Relaxed structures: P63/mcm Ti5Si3(10-10) on Cmc21 BaZnF4(010)

2 cells of Ti5Si3(10-10) on 3 of BaZnF4(010), with [1-210] along [10-1]; the film is strained by +0.5% and −4.5% in the plane and +1.7% along its normal. The learned potential PET-MAD placed the film on the substrate, for up to three pairs of terminations. DFT then relaxed up to 6 Å on each side of the interface, with the rest of the substrate held and the rest of the film rigid, and the same atoms of each slab alone.

The strained slab of P63/mcm Ti5Si3(10-10) alone (24 Si and 40 Ti atoms), relaxed in r2SCAN+rVV10:
64
Lattice="4.2128 5.7647 0 -8.4256 5.7647 0 0 0 25.6" pbc="T T F"
Ti -2.511 4.12 7.119
Ti 2.515 6.875 7.118
Ti -6.724 7.002 7.119
Ti -1.698 9.757 7.118
Ti 2.109 4.055 7.429
Ti -2.104 6.937 7.429
Ti 0.004 5.497 7.576
Ti -4.209 8.38 7.576
Si -0.198 2.974 7.893
Si -4.411 5.856 7.893
Si 0.202 8.021 7.894
Si -4.011 10.903 7.894
Si -1.911 5.16 9.352
Si 1.92 5.833 9.352
Si -6.124 8.042 9.352
Si -2.292 8.715 9.352
Ti -2.103 2.614 9.685
Ti -6.316 5.496 9.685
Ti 0.004 1.174 9.755
Ti -4.209 4.056 9.755
Ti 0.462 4.056 10.26
Ti -3.751 6.939 10.261
Ti -0.454 6.937 10.261
Ti -4.667 9.819 10.261
Si -0.651 2.515 11.892
Si -3.554 2.715 11.891
Ti -2.094 4.876 11.892
Si -4.864 5.397 11.892
Si -7.767 5.597 11.891
Ti 2.102 6.118 11.891
Ti -6.307 7.759 11.892
Ti -2.111 9 11.891
Ti 0.495 4.042 13.55
Ti -3.718 6.924 13.55
Ti -0.488 6.954 13.549
Ti -4.701 9.836 13.549
Ti 0.003 1.172 14.029
Ti -2.104 2.615 14.036
Ti -4.21 4.055 14.029
Ti -6.316 5.498 14.036
Si -1.868 5.096 14.462
Si 1.873 5.899 14.461
Si -6.08 7.979 14.462
Si -2.34 8.781 14.461
Si -0.241 3.007 15.835
Si -4.454 5.889 15.835
Si 0.252 7.986 15.836
Si -3.961 10.868 15.836
Ti 2.112 4.057 16.234
Ti -2.101 6.939 16.234
Ti 0.003 5.496 16.323
Ti -4.209 8.379 16.323
Ti -1.591 1.141 16.806
Ti -5.804 4.023 16.806
Ti -2.613 4.087 16.805
Ti -6.826 6.97 16.805
Ti -0.064 3.306 18.288
Ti -4.276 6.188 18.288
Ti 0.072 7.686 18.289
Ti -4.141 10.569 18.289
Si 1.595 5.301 18.464
Si -1.585 5.693 18.461
Si -2.618 8.184 18.464
Si -5.798 8.575 18.461

The interface (18 Ba, 72 F, 24 Si, 40 Ti and 18 Zn atoms), relaxed in r2SCAN+rVV10:
172
Lattice="4.2128 5.7647 0 -8.4256 5.7647 0 0 0 48" pbc="T T F"
F -6.321 4.337 7.326
F -2.108 4.337 7.326
F 2.104 4.337 7.326
F -2.107 1.526 7.754
F -6.319 7.291 7.754
F -2.107 7.291 7.754
Ba -4.216 2.943 8.267
Ba -0.003 2.943 8.267
Ba -4.216 8.707 8.267
Zn -6.32 5.641 8.765
Zn -2.107 5.641 8.765
Zn 2.106 5.641 8.765
F -4.212 5.594 9.02
F 0.001 5.594 9.02
F -4.212 11.359 9.02
F -2.105 3.821 9.851
F 2.108 3.821 9.851
F -2.105 9.586 9.851
F -6.318 6.627 10.514
F -2.105 6.627 10.514
F 2.107 6.627 10.514
F 0.001 2.649 11.254
F -4.212 8.413 11.254
F 0.001 8.413 11.254
Zn -2.106 2.677 11.449
Zn -6.319 8.441 11.449
Zn -2.106 8.441 11.449
Ba -4.213 5.754 12.229
Ba 0 5.754 12.229
Ba -4.213 11.519 12.229
F -2.106 4.236 12.619
F 2.106 4.236 12.619
F -2.106 10.001 12.619
F -2.106 1.475 13.023
F -6.319 7.24 13.023
F -2.106 7.24 13.023
F -4.213 4.358 14.45
F 0 4.358 14.45
F -4.213 10.122 14.45
F 0 1.354 14.855
F -4.213 7.119 14.855
F 0 7.119 14.855
Ba -2.106 2.872 15.244
Ba -6.319 8.636 15.244
Ba -2.106 8.636 15.244
Zn -4.213 5.557 16.037
Zn 0 5.557 16.037
Zn -4.213 11.321 16.037
F -6.319 5.519 16.21
F -2.106 5.519 16.21
F 2.106 5.519 16.21
F -4.213 3.696 16.919
F 0 3.696 16.919
F -4.213 9.46 16.919
F 0 0.813 17.718
F -4.213 6.578 17.718
F 0 6.578 17.718
F -2.106 2.636 18.427
F -6.319 8.401 18.427
F -2.106 8.401 18.427
Zn 0 2.674 18.6
Zn -4.213 8.439 18.6
Zn 0 8.439 18.6
Ba -6.319 5.754 19.393
Ba -2.106 5.754 19.393
Ba 2.106 5.754 19.393
F -4.213 4.236 19.782
F 0 4.236 19.782
F -4.213 10.001 19.782
F 0 1.475 20.186
F -4.213 7.24 20.186
F 0 7.24 20.186
F -6.319 4.358 21.614
F -2.106 4.358 21.614
F 2.106 4.358 21.614
F -6.319 7.119 22.018
F -2.106 7.119 22.018
F 2.106 7.119 22.018
Ba 0.002 2.861 22.425
Ba -0.004 8.63 22.396
Ba -4.213 8.591 22.477
Zn -2.083 5.54 23.221
Zn -6.271 5.606 23.21
Zn 2.131 5.595 23.183
F -4.138 5.402 23.275
F 0 5.507 23.403
F -4.156 11.379 23.39
F -2.136 3.59 23.969
F 2.224 4.038 24.429
F -5.69 7.149 24.357
F -2.089 9.864 24.526
F -2.146 6.813 24.782
F 2.1 6.661 24.876
F 0.039 2.638 25.435
F -0.049 8.415 25.729
Zn -2.053 2.667 25.768
Zn -6.345 8.383 25.811
F -4.093 8.547 25.923
Zn -2.07 8.448 26.055
Ba -4.238 5.632 26.271
F -2.04 4.44 26.36
Ba 0.092 5.65 26.455
Ba -4.366 11.224 26.452
F -6.501 6.698 26.624
F 2.083 3.951 27.325
F 2.063 7.215 27.399
F -2.158 9.942 27.419
F -1.972 6.992 27.466
Si 0.712 1.34 29.394
Ti -2.089 1.889 29.424
Ti 2.08 3.518 29.419
Si -0.726 4.082 29.382
Si -3.48 4.248 29.385
Ti -6.289 4.713 29.438
Si -4.922 6.938 29.391
Ti -2.115 6.471 29.453
Ti 0.49 5.583 31.01
Ti 3.729 5.599 31.007
Ti -3.725 8.457 31.029
Ti -0.476 8.494 31.029
Ti 0.003 2.712 31.493
Ti -4.207 5.591 31.516
Ti -2.099 4.157 31.58
Ti -6.318 7.027 31.576
Si -2.317 1.646 31.959
Si 2.325 3.773 31.953
Si -6.53 4.525 31.966
Si -1.885 6.661 31.974
Si 0.208 0.888 33.349
Si -3.999 3.77 33.359
Si -0.2 4.533 33.351
Si -4.416 7.415 33.357
Ti 2.111 5.591 33.788
Ti 0.007 7.034 33.765
Ti -2.101 8.476 33.796
Ti -4.21 9.916 33.762
Ti -1.611 2.705 34.282
Ti 1.622 2.715 34.279
Ti -5.826 5.587 34.284
Ti -2.591 5.597 34.287
Ti 0.038 0.651 35.928
Ti -4.175 3.533 35.928
Si 2.749 4.262 35.927
Ti -0.028 4.768 35.928
Si 1.472 6.924 35.927
Si -1.464 7.144 35.927
Ti -4.241 7.65 35.928
Si -2.741 9.806 35.927
Ti -1.624 2.699 37.543
Ti 1.632 2.717 37.539
Ti -5.837 5.581 37.543
Ti -2.581 5.599 37.539
Ti 2.112 5.591 38.076
Ti 0.003 7.031 38.119
Ti -2.101 8.473 38.076
Ti -4.209 9.914 38.119
Si 0.224 0.905 38.455
Si -3.989 3.788 38.455
Si -0.214 4.512 38.457
Si -4.427 7.395 38.457
Si -2.311 1.636 39.956
Si 2.316 3.78 39.951
Si -6.524 4.518 39.956
Si -1.897 6.662 39.951
Ti -2.104 4.15 40.221
Ti -6.316 7.033 40.221
Ti 0.005 2.707 40.301
Ti -4.208 5.59 40.301
Ti 0.426 5.539 40.695
Ti 3.791 5.641 40.69
Ti -3.787 8.421 40.695
Ti -0.422 8.523 40.69

The strained slab of P63/mcm Ti5Si3(10-10) alone (24 Si and 40 Ti atoms), relaxed in r2SCAN+rVV10:
64
Lattice="4.2128 5.7647 0 -8.4256 5.7647 0 0 0 25.6" pbc="T T F"
Si 0.532 1.464 7.107
Si -0.5 3.955 7.107
Si -3.682 4.347 7.107
Si -4.714 6.837 7.107
Ti -2.164 1.958 7.283
Ti 2.195 3.461 7.283
Ti -6.378 4.84 7.283
Ti -2.018 6.343 7.283
Ti 0.52 5.567 8.78
Ti 3.724 5.616 8.779
Ti -3.693 8.45 8.78
Ti -0.489 8.499 8.779
Ti 0.015 2.709 9.321
Ti -2.091 4.151 9.251
Ti -4.197 5.592 9.321
Ti -6.304 7.033 9.251
Si -2.333 1.66 9.751
Si 2.364 3.76 9.751
Si -6.546 4.542 9.751
Si -1.848 6.642 9.751
Si 0.254 0.869 11.12
Si -3.959 3.752 11.119
Si -0.224 4.55 11.119
Si -4.437 7.432 11.12
Ti 0.015 7.033 11.549
Ti -4.198 9.916 11.549
Ti 2.122 5.592 11.556
Ti -2.091 8.475 11.556
Ti -1.591 2.696 12.052
Ti 1.622 2.723 12.051
Ti -5.804 5.579 12.052
Ti -2.591 5.605 12.05
Ti 0.048 0.65 13.697
Ti -4.165 3.533 13.697
Si 2.759 4.262 13.696
Ti -0.018 4.767 13.697
Si 1.482 6.923 13.696
Si -1.454 7.144 13.696
Ti -4.231 7.65 13.697
Si -2.731 9.806 13.696
Ti -1.614 2.698 15.312
Ti 1.642 2.717 15.308
Ti -5.827 5.581 15.312
Ti -2.571 5.599 15.308
Ti 2.122 5.59 15.845
Ti -2.091 8.473 15.845
Ti 0.013 7.031 15.889
Ti -4.199 9.913 15.889
Si 0.234 0.905 16.224
Si -3.979 3.787 16.224
Si -0.204 4.512 16.226
Si -4.417 7.394 16.226
Si -2.301 1.635 17.725
Si 2.326 3.779 17.72
Si -6.513 4.517 17.725
Si -1.887 6.662 17.72
Ti -2.094 4.15 17.99
Ti -6.307 7.032 17.99
Ti 0.015 2.707 18.07
Ti -4.198 5.589 18.07
Ti 0.436 5.538 18.464
Ti 3.801 5.64 18.46
Ti -3.777 8.421 18.464
Ti -0.412 8.523 18.46

The interface (18 Ba, 72 F, 24 Si, 40 Ti and 18 Zn atoms), relaxed in r2SCAN+rVV10:
172
Lattice="4.2128 5.7647 0 -8.4256 5.7647 0 0 0 48" pbc="T T F"
F -6.321 4.337 7.227
F -2.108 4.337 7.227
F 2.104 4.337 7.227
F -2.107 1.526 7.655
F -6.319 7.291 7.655
F -2.107 7.291 7.655
Ba -4.216 2.943 8.167
Ba -0.003 2.943 8.167
Ba -4.216 8.707 8.167
Zn -6.32 5.641 8.666
Zn -2.107 5.641 8.666
Zn 2.106 5.641 8.666
F -4.212 5.594 8.921
F 0.001 5.594 8.921
F -4.212 11.359 8.921
F -2.105 3.821 9.752
F 2.108 3.821 9.752
F -2.105 9.586 9.752
F -6.318 6.627 10.415
F -2.105 6.627 10.415
F 2.107 6.627 10.415
F 0.001 2.649 11.155
F -4.212 8.413 11.155
F 0.001 8.413 11.155
Zn -2.106 2.677 11.35
Zn -6.319 8.441 11.35
Zn -2.106 8.441 11.35
Ba -4.213 5.754 12.13
Ba 0 5.754 12.13
Ba -4.213 11.519 12.13
F -2.106 4.236 12.52
F 2.106 4.236 12.52
F -2.106 10.001 12.52
F -2.106 1.475 12.924
F -6.319 7.24 12.924
F -2.106 7.24 12.924
F -4.213 4.358 14.351
F 0 4.358 14.351
F -4.213 10.122 14.351
F 0 1.354 14.756
F -4.213 7.119 14.756
F 0 7.119 14.756
Ba -2.106 2.872 15.145
Ba -6.319 8.636 15.145
Ba -2.106 8.636 15.145
Zn -4.213 5.557 15.938
Zn 0 5.557 15.938
Zn -4.213 11.321 15.938
F -6.319 5.519 16.111
F -2.106 5.519 16.111
F 2.106 5.519 16.111
F -4.213 3.696 16.82
F 0 3.696 16.82
F -4.213 9.46 16.82
F 0 0.813 17.619
F -4.213 6.578 17.619
F 0 6.578 17.619
F -2.106 2.636 18.328
F -6.319 8.401 18.328
F -2.106 8.401 18.328
Zn 0 2.674 18.501
Zn -4.213 8.439 18.501
Zn 0 8.439 18.501
Ba -6.319 5.754 19.294
Ba -2.106 5.754 19.294
Ba 2.106 5.754 19.294
F -4.213 4.236 19.683
F 0 4.236 19.683
F -4.213 10.001 19.683
F 0 1.475 20.087
F -4.213 7.24 20.087
F 0 7.24 20.087
F -6.319 4.358 21.515
F -2.106 4.358 21.515
F 2.106 4.358 21.515
F -6.319 7.119 21.919
F -2.106 7.119 21.919
F 2.106 7.119 21.919
Ba -4.209 8.635 22.312
Ba -0.001 8.623 22.345
Ba -0.014 2.841 22.369
Zn -6.318 5.563 23.086
Zn -2.108 5.55 23.092
Zn 2.092 5.561 23.062
F -4.197 11.335 23.22
F -4.226 5.53 23.268
F -0.014 5.499 23.279
F -2.137 3.714 23.975
F -2.176 9.502 24.001
F 2.21 3.88 24.194
F 2.092 6.725 24.621
F -6.314 6.726 24.711
F -2.127 6.697 24.717
F 0.052 2.753 25.407
F -0.034 8.406 25.469
Zn -2.085 2.713 25.738
F -4.263 8.419 25.655
Zn -2.112 8.446 25.733
Zn -6.35 8.489 25.828
Ba -4.232 11.465 26.148
Ba -4.254 5.695 26.225
Ba 0.042 5.76 26.286
F -6.334 4.339 26.649
F -2.111 4.425 26.56
F 2.139 4.262 27.146
F 2.23 7.103 27.076
F -6.558 7.248 27.325
F -2.151 7.175 27.302
Si -0.293 3.299 29.235
Ti 2.101 4.278 29.314
Si 0.249 8.154 29.3
Si -4.429 6.074 29.391
Ti -2.111 7.118 29.385
Si -3.935 11.053 29.387
Ti -6.75 7.288 29.556
Ti -4.139 8.58 29.709
Ti -0.033 5.711 29.868
Ti -1.61 1.323 30.032
Ti -2.61 4.26 30.142
Ti -5.829 4.225 30.202
Si 1.623 5.477 31.748
Si -5.835 8.667 31.677
Ti -0.101 3.393 31.823
Si -1.64 5.847 31.803
Si -2.653 8.359 31.785
Ti -4.311 6.287 31.879
Ti 0.063 7.923 31.851
Ti -4.149 10.774 31.863
Ti -6.842 7.101 33.434
Ti -1.641 1.303 33.461
Ti -5.858 4.178 33.479
Ti -2.636 4.23 33.468
Ti 2.078 4.187 33.929
Ti -0.013 5.645 33.859
Ti -4.258 8.524 33.886
Ti -2.143 7.091 33.976
Si -0.256 3.146 34.374
Si -4.469 6.029 34.374
Si 0.191 8.14 34.374
Si -4.022 11.023 34.374
Si -1.914 5.258 35.781
Si 1.851 6.028 35.781
Si -6.127 8.14 35.781
Si -2.362 8.91 35.781
Ti -0.032 1.32 36.194
Ti -2.138 2.76 36.177
Ti -4.245 4.202 36.194
Ti -6.351 5.643 36.177
Ti 0.457 4.188 36.685
Ti -3.755 7.071 36.685
Ti -0.522 7.098 36.685
Ti -4.734 9.98 36.685
Si -0.657 2.648 38.349
Ti -2.086 5.061 38.305
Si -4.87 5.531 38.349
Ti 2.023 6.224 38.306
Ti -6.299 7.943 38.305
Ti -2.19 9.107 38.306
Si -3.62 2.873 38.35
Si -7.833 5.755 38.35
Ti 0.445 4.18 40.042
Ti -3.768 7.062 40.042
Ti -0.514 7.115 40.049
Ti -4.727 9.998 40.049
Ti -0.039 1.319 40.516
Ti -2.138 2.766 40.501
Ti -4.252 4.202 40.516
Ti -6.351 5.648 40.501
Si -1.947 5.252 40.893
Si 1.866 6.047 40.895
Si -6.16 8.134 40.893
Si -2.347 8.93 40.895

The strained slab of P63/mcm Ti5Si3(10-10) alone (24 Si and 40 Ti atoms), relaxed in r2SCAN+rVV10:
64
Lattice="4.2128 5.7647 0 -8.4256 5.7647 0 0 0 25.6" pbc="T T F"
Si -0.248 3.196 6.965
Si -4.461 6.079 6.965
Si 0.169 8.179 6.966
Si -4.044 11.062 6.966
Ti 2.067 4.246 7.32
Ti -2.146 7.128 7.32
Ti -0.039 5.688 7.366
Ti -4.252 8.57 7.366
Ti -1.659 1.353 7.866
Ti -5.872 4.235 7.867
Ti -2.632 4.258 7.865
Ti -6.845 7.141 7.865
Ti -0.08 3.398 9.549
Si 1.451 5.57 9.502
Si -1.529 5.804 9.502
Ti -4.293 6.28 9.549
Ti 0.002 7.976 9.549
Si -2.762 8.452 9.502
Si -5.742 8.687 9.502
Ti -4.211 10.859 9.549
Ti -1.665 1.345 11.189
Ti -5.878 4.227 11.189
Ti -2.627 4.264 11.188
Ti -6.84 7.147 11.188
Ti 2.067 4.245 11.66
Ti -0.039 5.687 11.666
Ti -2.146 7.128 11.66
Ti -4.252 8.569 11.666
Si -0.263 3.19 12.098
Si -4.476 6.072 12.098
Si 0.184 8.184 12.098
Si -4.029 11.066 12.098
Si -1.921 5.302 13.505
Si 1.844 6.072 13.505
Si -6.134 8.184 13.505
Si -2.369 8.954 13.505
Ti -0.039 1.363 13.918
Ti -2.145 2.804 13.901
Ti -4.252 4.246 13.918
Ti -6.358 5.686 13.901
Ti 0.45 4.232 14.409
Ti -3.763 7.114 14.409
Ti -0.529 7.141 14.409
Ti -4.742 10.024 14.409
Ti -2.093 5.104 16.029
Ti 2.016 6.268 16.03
Ti -6.306 7.987 16.029
Ti -2.197 9.15 16.03
Si -0.664 2.692 16.073
Si -3.627 2.917 16.074
Si -4.877 5.574 16.073
Si -7.84 5.799 16.074
Ti 0.438 4.223 17.766
Ti -3.775 7.106 17.766
Ti -0.521 7.159 17.772
Ti -4.734 10.041 17.772
Ti -0.046 1.363 18.24
Ti -2.145 2.809 18.225
Ti -4.259 4.245 18.24
Ti -6.358 5.692 18.225
Si -1.954 5.295 18.617
Si 1.859 6.091 18.619
Si -6.167 8.178 18.617
Si -2.354 8.973 18.619
